Relaxed structures: C2/m As2Te3(001) on R-3m GeSb2Te4(0001)

4 cells of As2Te3(001) on 7 of GeSb2Te4(0001), with [110] along [10-10]; the film is strained by −1.9% and −4.9% in the plane and +3.7% along its normal. The learned potential PET-MAD placed the film on the substrate, for up to three pairs of terminations. DFT then relaxed up to 6 Å on each side of the interface, with the rest of the substrate held and the rest of the film rigid, and the same atoms of each slab alone.

The strained slab of C2/m As2Te3(001) alone (48 As and 72 Te atoms), relaxed in r2SCAN+rVV10:
120
Lattice="0 7.3783 0 -14.9094 -3.6891 0 0 0 43.2" pbc="T T F"
As -12.17 0.389 6.923
As -8.442 1.312 6.923
As -4.715 2.234 6.922
As -0.987 3.157 6.922
Te -11.563 -2.003 7.757
Te -7.835 -1.08 7.757
Te -4.108 -0.158 7.757
Te -0.382 0.765 7.757
Te -14.296 0.946 8.445
Te -10.568 1.868 8.445
Te -6.84 2.79 8.445
Te -3.113 3.712 8.445
As -13.626 -1.659 9.759
As -9.898 -0.737 9.76
As -6.17 0.185 9.76
As -2.443 1.107 9.76
Te -13.014 3.362 10.963
Te -9.287 4.284 10.963
Te -5.559 5.206 10.964
Te -1.832 6.128 10.964
Te -12.025 -0.151 11.519
Te -8.297 0.771 11.519
Te -4.57 1.694 11.52
Te -0.843 2.616 11.519
As -11.409 -2.539 12.708
As -7.682 -1.617 12.708
As -3.954 -0.694 12.708
As -0.227 0.228 12.708
Te -14.47 1.389 14.195
Te -10.743 2.311 14.195
Te -7.016 3.234 14.195
Te -3.288 4.156 14.195
Te -13.486 -2.115 14.715
Te -9.758 -1.193 14.715
Te -6.031 -0.271 14.715
Te -2.304 0.651 14.715
As -12.879 2.914 15.751
As -9.151 3.837 15.751
As -5.424 4.759 15.751
As -1.697 5.681 15.751
As -11.989 -0.36 17.09
As -8.262 0.562 17.09
As -4.535 1.484 17.09
As -0.807 2.407 17.09
Te -11.378 -2.709 18.122
Te -7.651 -1.787 18.122
Te -3.924 -0.865 18.122
Te -0.196 0.058 18.122
Te -14.121 0.239 18.649
Te -10.393 1.162 18.649
Te -6.666 2.084 18.649
Te -2.939 3.006 18.649
As -13.454 -2.291 20.132
As -9.727 -1.368 20.132
As -6 -0.446 20.132
As -2.272 0.476 20.132
Te -12.821 2.666 21.266
Te -9.094 3.589 21.266
Te -5.366 4.511 21.266
Te -1.639 5.433 21.266
Te -11.834 -0.881 21.932
Te -8.107 0.041 21.932
Te -4.379 0.963 21.932
Te -0.652 1.886 21.932
As -11.203 4.075 23.066
As -7.476 4.997 23.066
As -3.748 5.919 23.066
As -0.021 6.842 23.066
Te -14.264 0.625 24.554
Te -10.537 1.547 24.554
Te -6.81 2.469 24.554
Te -3.082 3.392 24.554
Te -13.28 -2.88 25.073
Te -9.553 -1.958 25.073
Te -5.825 -1.035 25.073
Te -2.098 -0.113 25.073
As -12.673 2.15 26.109
As -8.945 3.072 26.109
As -5.218 3.995 26.109
As -1.491 4.917 26.109
As -11.783 -1.125 27.448
As -8.056 -0.202 27.448
As -4.329 0.72 27.448
As -0.601 1.642 27.448
Te -14.9 2.982 28.48
Te -11.172 3.904 28.48
Te -7.445 4.827 28.48
Te -3.717 5.749 28.48
Te -13.915 -0.525 29.007
Te -10.187 0.397 29.007
Te -6.46 1.319 29.007
Te -2.733 2.242 29.007
As -13.248 -3.055 30.49
As -9.521 -2.133 30.49
As -5.794 -1.21 30.49
As -2.067 -0.288 30.49
Te -12.62 1.913 31.638
Te -8.892 2.835 31.638
Te -5.165 3.757 31.638
Te -1.438 4.679 31.638
Te -11.627 -1.617 32.298
Te -7.9 -0.695 32.298
Te -4.172 0.228 32.298
Te -0.445 1.15 32.298
As -14.733 2.444 33.448
As -11.006 3.366 33.448
As -7.278 4.288 33.448
As -3.551 5.211 33.448
Te -14.046 -0.184 34.852
Te -10.319 0.738 34.852
Te -6.591 1.66 34.852
Te -2.864 2.583 34.852
Te -13.051 3.7 35.467
Te -9.323 4.622 35.467
Te -5.596 5.544 35.467
Te -1.869 6.466 35.467
As -12.446 1.328 36.35
As -8.719 2.251 36.35
As -4.991 3.173 36.35
As -1.264 4.095 36.35
